Relaxed structures: amorphous Ta52Ga26Ti22 oxide

A learned potential made each cell by melting and quenching, and DFT then relaxed it at 0 K.

A cell of the glass, with its volume free (Ga8O66Ta16Ti7), relaxed in r2SCAN+rVV10:
97
Lattice="10.8928 0 0 0 10.8928 0 0 0 10.8928" pbc="T T T"
O 4.651 8.932 0.241
O 9.779 4.64 0.59
O 10.051 10.743 0.665
O 2.702 7.071 0.868
O 7.813 1.784 0.955
O 7.686 9.765 1.083
Ta 9.351 2.881 1.228
O 3.281 2.805 1.295
O 5.45 6.25 1.291
Ta 5.821 9.908 1.338
O 0.318 2.342 1.419
O 10.874 6.682 1.478
O 5 0.539 2.076
Ga 9.48 5.716 2.23
Ta 1.872 2.093 2.309
O 8.029 4.239 2.263
Ti 1.702 7.264 2.277
O 1.031 8.948 2.487
O 7.921 6.785 2.563
O 5.52 3.721 2.699
Ta 6.327 5.421 2.701
O 2.19 0.364 2.77
O 5.821 8.838 2.966
Ti 5.508 1.952 3.145
O 9.284 2.105 3.096
O 3.273 7.712 3.408
O 10.225 4.59 3.578
O 1.654 5.821 3.596
O 6.975 1.329 3.832
O 1.404 2.826 3.942
O 8.169 9.872 3.945
O 10.525 0.035 3.998
Ti 7.994 8.086 3.988
Ta 1.297 10.01 4.044
Ga 8.685 3.669 4.118
O 5.325 6.292 4.075
Ta 8.795 0.693 4.437
Ta 4.669 8.285 4.412
O 7.435 4.957 4.581
O 3.294 9.848 4.614
O 4.406 2.015 4.66
Ta 1.053 4.56 4.724
O 9.466 7.42 4.693
O 0.981 8.417 5.063
O 6.74 7.789 5.316
Ga 4.177 0.325 5.489
O 8.652 2.441 5.493
O 5.597 10.063 5.513
O 1.262 0.114 5.836
O 2.637 4.158 5.769
Ti 6.54 5.863 5.852
O 10.79 5.326 6.008
Ta 10.859 7.281 6.156
O 5.306 4.589 6.299
O 8.606 0.221 6.442
Ta 4.08 3.212 6.499
O 4.412 7.878 6.463
O 3.438 1.272 6.883
O 1.55 6.938 7.142
Ga 5.748 9.13 7.096
Ga 7.987 2.013 7.226
O 6.02 2.055 7.262
O 7.572 5.95 7.262
O 9.936 8.346 7.322
Ti 1.608 0.72 7.412
O 0.834 2.441 7.467
Ga 2.867 8.04 7.531
Ga 8.786 9.721 7.648
O 9.13 3.221 7.988
O 7.274 8.668 7.955
O 2.523 9.835 8.007
O 3.637 3.427 8.257
O 5.063 10.265 8.395
O 0.38 0.146 8.733
Ga 7.462 6.965 8.779
O 7.61 1.043 8.908
Ta 10.745 3.209 8.918
Ta 5.599 1.213 9.003
O 0.08 5.08 9.15
O 3.44 7.899 9.276
O 9.131 9.925 9.437
O 5.834 6.709 9.537
O 3.679 0.976 9.718
Ti 3.453 9.912 9.661
O 1.587 2.868 9.968
O 8.773 6.763 10.008
O 0.271 8.023 10.034
O 5.387 2.737 10.093
Ta 3.424 3.116 10.212
Ta 0.193 9.899 10.233
O 9.711 2.186 10.3
O 3.636 5.012 10.365
Ti 10.425 6.346 10.402
O 6.227 0.143 10.591
Ta 4.321 6.754 10.627
Ta 8.263 0.293 10.697
O 2.019 10.113 10.759

A cell of the glass, with its volume free (Ga8O66Ta16Ti7), relaxed in r2SCAN+rVV10:
97
Lattice="10.9583 0 0 0 10.9583 0 0 0 10.9583" pbc="T T T"
O 1.379 4.901 0.021
Ga 5.619 6.267 0.3
O 3.248 0.547 0.454
O 5.834 2.363 0.461
O 6.021 10.296 0.569
O 4.55 7.762 0.672
O 0.788 0.573 0.785
O 8.341 1.112 0.936
Ti 4.05 2.06 1.233
O 9.698 5.94 1.193
Ti 10.125 0.151 1.33
Ga 2.493 4.788 1.605
O 4.337 5.225 1.572
O 6.689 6.193 1.814
O 2.694 2.996 1.875
O 10.274 2.018 2.126
Ti 1.942 10.862 2.084
O 2.826 9.379 2.309
O 0.309 9.732 2.338
O 8.079 4.021 2.396
Ga 4.276 8.333 2.417
Ta 8.52 2.267 2.56
Ga 8.437 5.917 2.622
O 4.474 1.135 2.73
O 1.473 5.705 2.801
O 8.899 7.749 2.986
O 9.126 10.664 3.049
O 5.539 9.45 3.072
Ta 5.436 5.569 3.227
O 7.099 1.126 3.451
Ta 10.051 8.981 3.623
O 4.33 6.966 3.701
O 1.736 0.747 3.75
Ta 5.477 0.063 4.011
O 5.025 3.912 4.006
O 7.092 5.838 4.25
O 9.584 5.398 4.301
Ti 0.482 5.698 4.253
O 9.145 2.109 4.46
O 0.316 7.716 4.541
O 0.8 3.842 4.789
Ta 8.354 0.238 4.936
O 3.931 10.682 5.133
O 6.84 10.184 5.195
O 9.585 9.76 5.318
Ta 2.367 0.633 5.519
Ga 10.46 2.76 5.543
O 5.668 1.527 5.555
O 3.126 2.502 5.69
Ta 5.121 3.205 5.847
Ta 8.237 5.324 5.842
O 1.489 9.828 5.807
O 1.447 6.028 5.854
Ga 2.152 4.138 6.062
O 6.796 4.084 6.05
O 3.869 5.045 6.082
Ta 1.347 8.023 6.267
O 0.532 1.425 6.352
O 8.372 7.064 6.429
O 8.465 0.995 6.65
O 9.538 3.953 6.608
O 3.156 7.82 6.893
Ta 4.096 6.302 7.466
O 2.549 0.552 7.618
O 5.85 6.773 7.64
O 4.902 3.43 7.796
O 1.525 3.911 7.758
O 0.401 8.064 7.806
O 7.758 9.014 7.928
O 8.08 5.299 8.026
Ga 8.387 10.715 7.963
Ta 0.55 0.943 8.279
O 10.207 10.444 8.257
Ta 7.725 7.255 8.393
Ti 9.04 3.724 8.528
O 10.164 2.153 8.611
O 3.208 5.578 8.924
O 7.502 2.947 9.245
O 4.849 1.264 9.326
O 4.146 9.539 9.332
Ta 3.311 0.224 9.439
O 7.428 0.275 9.359
O 1.734 1.966 9.542
Ta 5.64 3.226 9.525
Ta 2.154 3.91 9.527
O 9.416 7.355 9.486
O 1.348 10.285 9.481
O 10.126 4.632 9.614
Ta 10.859 8.937 9.63
O 5.832 4.987 10.021
O 6.609 7.565 10.031
O 3.735 3.387 10.383
Ga 5.448 8.946 10.482
O 0.737 7.623 10.648
Ti 10.552 6.085 10.684
Ti 6.832 0.757 10.895
O 9.81 9.857 10.89

A cell of the glass, with its volume free (Ga9O70Ta17Ti7), relaxed in r2SCAN+rVV10:
103
Lattice="11.0669 0 0 0 11.0669 0 0 0 11.0669" pbc="T T T"
Ga 3.87 7.642 0.037
O 7.738 8.789 0.003
O 4.825 9.296 0.061
O 2.865 0.57 0.283
Ta 5.919 2.765 0.356
O 9.527 3.1 0.515
O 1.986 4.313 0.658
Ta 2.828 2.45 0.843
O 10.262 7.824 0.796
O 0.623 9.984 0.951
Ti 9.122 1.295 1.051
Ti 4.533 10.81 1.221
O 6.033 4.326 1.403
O 3.979 6.447 1.389
O 7.322 1.881 1.555
O 4.627 1.766 1.719
O 6.351 7.459 1.681
O 8.919 10.467 1.782
O 10.66 1.257 1.982
Ga 2.491 5.48 2.021
Ti 7.396 9.154 1.963
O 9.755 5.417 2.224
O 6.092 10.361 2.315
Ga 10.729 6.96 2.369
O 3.478 10.012 2.384
Ta 5.594 5.968 2.485
Ta 10.804 10.493 2.562
O 2.357 2.446 2.712
O 3.815 4.577 3.013
O 1.326 6.469 2.974
Ga 7.051 2.478 3.28
O 7.276 5.532 3.336
O 8.149 8.493 3.414
O 10.919 8.613 3.361
O 1.286 10.958 3.625
O 8.765 3.099 3.733
Ta 8.958 5.017 3.869
Ta 3.788 2.846 3.976
O 5.625 3.169 4.114
O 4.97 6.816 4.082
O 9.718 11.044 4.234
O 4.128 0.819 4.31
O 7.276 0.954 4.277
Ta 2.884 10.26 4.255
O 10.257 6.346 4.54
O 2.287 8.428 4.606
O 4.717 9.367 4.845
Ga 8.88 9.468 4.807
Ta 0.616 7.566 5.069
Ta 5.957 10.892 5.061
Ti 9.17 1.581 5.201
O 10.562 2.632 5.642
O 3.083 3.441 5.607
O 8.177 5.229 5.703
O 7.302 9.789 5.683
Ta 4.791 7.542 5.823
O 10.232 8.738 5.802
O 1.366 5.97 5.955
O 2.416 10.651 6.135
O 7.761 2.595 6.257
O 4.075 5.925 6.462
O 6.484 7.336 6.525
O 5.459 0.484 6.676
O 9.308 0.583 6.692
Ta 2.519 4.862 6.888
O 1.144 8.328 7.041
Ta 7.96 6.246 7.215
O 3.861 8.561 7.239
O 9.702 6.715 7.326
Ga 11 2.485 7.404
Ti 2.447 9.596 7.558
Ga 10.456 8.373 7.704
O 1.337 3.527 7.762
Ta 7.296 2.842 7.985
O 5.43 2.541 8.214
O 0.234 0.885 8.4
O 7.775 4.746 8.361
O 7.458 0.968 8.536
O 9.391 2.736 8.544
O 9.328 9.626 8.486
O 3.389 0.259 8.59
Ta 9.362 0.378 8.602
Ta 5.25 0.629 8.643
O 5.938 9.864 8.627
O 2.708 5.291 8.731
O 7.683 7.478 8.92
O 1.476 9.805 9.355
O 10.657 7.769 9.497
Ga 1.809 0.606 9.656
O 10.895 4.746 9.745
Ga 1.592 4.222 9.76
O 5.023 7.127 9.75
Ta 6.287 8.475 9.775
O 7.283 3.144 10.147
Ta 9.212 4.126 10.127
O 1.607 2.364 10.297
O 9.409 0.59 10.502
O 5.563 0.867 10.535
Ti 9.084 7.489 10.482
Ti 0.744 8.69 10.73
O 4.192 3.238 10.778
O 8.578 5.815 10.793
O 2.067 7.593 11.021

A cell of the glass, with its volume free (Ga8O66Ta16Ti7), relaxed in r2SCAN+rVV10:
97
Lattice="10.6109 0 0 0 10.6109 0 0 0 10.6109" pbc="T T T"
O 10.592 9.082 0.019
O 9.26 1.752 0.101
O 2.395 2.714 0.161
Ti 0.511 7.268 0.237
Ta 0.543 2.447 0.301
O 6.66 6.454 0.499
O 8.193 10.258 0.547
O 4.951 2.531 0.61
O 9.225 7.051 0.767
O 4.382 7.865 1.093
O 0.174 4.033 1.269
Ti 4.878 0.906 1.39
Ti 5.179 6.102 1.381
O 3.492 10.172 1.515
O 0.792 1.165 1.619
Ti 8.144 1.153 1.687
O 7.792 2.997 1.779
O 1.089 6.673 1.963
Ga 8.39 7.566 2.345
O 6.404 0.691 2.426
O 5.483 4.526 2.465
O 6.933 8.567 2.459
Ga 2.046 0.483 2.712
O 3.653 1.698 2.837
O 8.144 5.805 2.829
O 2.849 4.373 2.906
Ta 0.996 4.632 2.909
Ta 3.757 8.512 2.86
O 1.871 9.169 2.971
O 9.077 0.893 3.165
Ta 7.403 4.172 3.16
O 4.934 6.891 3.172
O 9.755 8.336 3.29
O 0.434 3.076 3.731
Ga 6.58 9.805 3.672
Ta 4.306 3.307 3.771
Ta 0.772 7.713 3.835
O 4.704 9.67 3.926
O 6.135 2.956 4.211
O 0.438 5.835 4.246
O 2.88 7.432 4.311
O 1.333 0.822 4.43
O 8.663 3.386 4.372
Ta 9.889 1.759 4.757
Ga 4.416 6.555 4.951
O 4.325 4.756 5.157
O 7.047 5.243 5.339
O 7.253 9.695 5.329
O 3.83 2.321 5.403
O 0.634 8.204 5.615
Ga 2.649 0.954 5.688
O 9.851 0.043 5.808
O 7.982 1.627 5.857
Ti 7.288 3.458 5.987
O 5.465 7.642 6.065
O 2.194 4.082 6.168
O 10.419 2.745 6.282
O 8.78 7.559 6.415
Ga 7.133 6.701 6.48
O 3.152 10.011 6.677
Ta 8.217 10.496 6.723
O 5.775 3.273 6.87
Ta 3.945 3.893 7.041
O 10.556 5.484 7.041
Ga 4.792 9.102 7.09
Ta 10.478 7.432 7.199
O 1.814 1.6 7.269
Ta 0.783 3.878 7.383
O 8.326 3.822 7.468
O 5.962 10.51 7.513
O 1.931 7.01 7.576
O 4.358 5.609 7.691
O 0.446 9.224 7.982
O 9.001 1.13 8.23
Ta 1.725 10.585 8.219
O 7.149 6.471 8.307
O 8.426 9.416 8.414
O 4.232 2.475 8.587
O 2.568 4.272 8.588
O 4.4 8.144 8.73
Ga 5.477 1.047 8.875
Ta 8.499 2.85 9.044
Ta 2.923 6.428 8.963
O 9.82 7.025 9.044
O 0.021 3.251 9.099
O 3.196 10.538 9.337
O 6.826 2.19 9.37
O 0.644 0.761 9.57
Ta 8.165 6.305 9.847
Ta 9.46 10.3 9.771
O 1.351 5.89 9.977
Ti 3.827 3.491 10.131
O 8.448 4.513 10.089
O 2.36 8.046 10.17
Ti 3.917 9.079 10.26
O 5.356 10.564 10.442
O 4.104 5.333 10.598

A cell of the glass, with its volume free (Ga8O66Ta16Ti7), relaxed in r2SCAN+rVV10:
97
Lattice="10.9143 0 0 0 10.9143 0 0 0 10.9143" pbc="T T T"
O 3.638 2.996 0.036
O 5.164 7.878 0.454
Ti 10.531 1.638 0.596
O 1.333 2.223 0.582
O 8.428 8.753 0.657
Ta 3.274 1.203 0.891
O 9.272 2.891 0.898
Ti 9.22 4.767 0.854
Ga 5.878 4.652 0.977
O 5.015 0.749 1.255
O 7.612 5.267 1.285
O 2.285 10.423 1.325
O 7.707 0.153 1.603
O 2.325 4.705 1.588
O 2.784 7.483 1.581
O 10.796 8.746 1.769
O 10.371 0.498 2.011
O 5.869 3.096 1.999
O 10.315 5.425 2.119
Ta 9.191 9.937 2.084
Ta 1.681 8.922 2.238
O 4.947 5.615 2.341
Ta 6.503 1.435 2.455
O 2.974 1.725 2.76
Ta 3.106 5.536 3.124
O 1.464 6.425 3.595
O 7.795 2.266 3.676
O 7.266 7.201 3.705
O 5.663 0.524 3.822
O 8.758 9.583 3.818
Ga 5.915 6.077 3.915
Ta 10.662 5.54 3.979
O 1.707 9.309 4.008
O 3.21 3.98 4.073
O 8.846 4.943 4.394
O 4.194 6.628 4.521
Ta 2.865 2.048 4.639
O 0.41 3.985 4.626
Ga 7.514 8.592 4.794
O 1.03 1.35 4.944
Ti 7.948 3.52 4.935
O 6.153 4.473 4.868
O 3.282 0.179 5.314
O 10.426 6.916 5.331
O 5.916 9.324 5.275
O 4.681 2.147 5.459
Ta 5.263 0.06 5.719
Ga 1.923 9.835 5.806
O 9.347 2.623 5.992
Ta 0.441 2.679 6.215
O 2.324 3.026 6.27
O 6.854 0.836 6.398
Ti 5.348 3.615 6.378
O 2.463 5.88 6.368
Ti 3.969 7.06 6.411
O 3.189 8.626 6.426
O 0.12 9.378 6.425
O 8.304 8.36 6.509
O 5.78 7.031 6.708
O 7.096 3.321 6.752
Ta 10.137 7.806 6.921
O 9.167 0.153 7.462
O 0.346 4.352 7.463
Ta 8.096 1.741 7.567
O 4.747 4.785 7.623
Ga 7.242 7.226 7.648
O 4.737 10.587 7.641
O 8.817 6.183 7.7
O 0.269 1.626 7.777
O 1.738 10.452 7.79
Ta 1.994 5.686 8.14
O 0.349 6.714 8.133
O 4.922 2.365 8.182
Ta 10.791 10.726 8.335
O 3.479 6.847 8.479
O 8.871 3.351 8.603
Ta 9.901 4.841 8.712
Ga 3.266 10.107 8.713
O 10.023 8.847 8.826
O 2.548 4.04 9.022
Ga 5.423 0.756 9.083
O 7.203 1.311 9.096
Ta 4.628 3.827 9.361
O 7.318 7.819 9.39
O 3.606 0.597 9.918
O 2.919 8.814 9.929
O 5.919 10.148 10.042
O 10.476 0.39 10.103
Ga 9.112 7.854 10.086
O 6.244 3.729 10.239
O 0.035 4.161 10.241
O 1.876 6.048 10.304
O 9.407 6.063 10.287
O 4.543 5.53 10.527
Ta 3.458 7.177 10.62
Ti 6.551 8.805 10.831
Ti 1.862 4.082 10.873

A cell of the glass, with its volume free (Ga8O66Ta16Ti7), relaxed in r2SCAN+rVV10:
97
Lattice="10.6334 0 0 0 10.6334 0 0 0 10.6334" pbc="T T T"
O 8.332 10.584 0.11
Ta 10.007 1.023 0.198
Ga 2.676 2.062 0.444
O 6.981 2.247 0.526
O 5.201 4.517 0.542
O 7.966 5.941 0.532
O 1.425 6.054 0.561
Ti 5.715 0.853 0.704
O 4.304 6.915 0.67
Ta 6.982 4.104 0.807
Ta 3.344 5.219 0.847
Ti 8.754 8.845 0.927
O 9.982 7.522 1.09
O 5.338 9.63 1.207
Ta 9.977 5.632 1.344
O 0.201 2.162 1.415
O 2.934 3.488 1.535
O 10.312 10.01 1.528
O 2.356 0.661 1.644
O 8.922 3.915 1.726
O 2.544 8.54 1.671
Ta 4.474 8.246 2.003
O 5.129 1.465 2.251
Ta 1.439 9.87 2.278
O 7.78 9.163 2.389
O 6.658 4.414 2.744
O 0.408 4.78 2.772
O 3.009 5.835 2.78
O 5.842 7.15 2.901
O 8.714 1.352 2.981
Ta 9.897 2.831 3.109
O 8.763 6.293 3.051
Ga 4.489 2.165 3.748
Ta 6.954 5.976 3.744
O 0.725 7.546 3.661
Ti 8.05 10.381 3.747
O 4.104 8.942 3.8
O 0.794 2.032 4.05
Ta 1.631 5.762 4.051
O 1.333 10.088 4.142
Ga 9.545 7.4 4.452
O 9.263 9.271 4.558
O 3.538 0.879 4.703
O 3.984 3.671 4.684
O 9.375 3.654 4.72
O 6.467 10.391 4.664
O 5.976 2.323 4.922
O 1.5 4.287 5.229
O 7.77 7.182 5.165
Ga 1.526 8.508 5.239
Ti 1.79 1.195 5.287
O 6.078 5.368 5.359
O 10.366 6.001 5.37
O 2.504 6.883 5.428
Ti 4.378 9.731 5.411
O 8.629 0.73 5.583
Ta 5.176 3.892 6.125
Ta 6.843 1.148 6.17
O 2.828 9.46 6.168
Ta 10.481 4.341 6.263
O 4.987 8.019 6.427
O 0.04 8.372 6.355
O 0.618 0.316 6.588
Ga 6.779 7.644 6.631
Ta 9.629 9.9 6.589
O 5.285 0.247 6.824
O 2.074 2.244 6.817
O 6.977 3.169 6.807
Ga 3.558 6.921 6.979
O 9.905 2.658 7.104
O 3.964 5.093 7.098
O 7.664 9.257 7.122
O 9.048 4.922 7.612
O 4.523 2.737 7.733
O 1.137 4.74 7.817
O 7.552 1.229 8.032
Ga 2.842 3.684 8.103
O 7.025 6.601 8.093
Ta 8.405 3.059 8.196
Ti 1.544 0.958 8.271
O 3.02 0.113 8.422
O 2.365 7.234 8.362
O 9.509 10.211 8.436
Ga 4.664 0.965 8.517
O 10.149 7.043 8.753
Ti 7.671 9.925 8.972
Ta 1.15 6.103 9.223
Ta 8.451 6.197 9.212
O 1.991 2.469 9.37
O 5.995 10.527 9.432
O 7.522 4.296 9.461
O 2.899 4.898 9.631
O 9.369 2.324 9.678
O 0.794 0.322 9.915
O 8.004 8.245 9.896
O 10.083 5.048 10.152
O 4.341 1.55 10.357
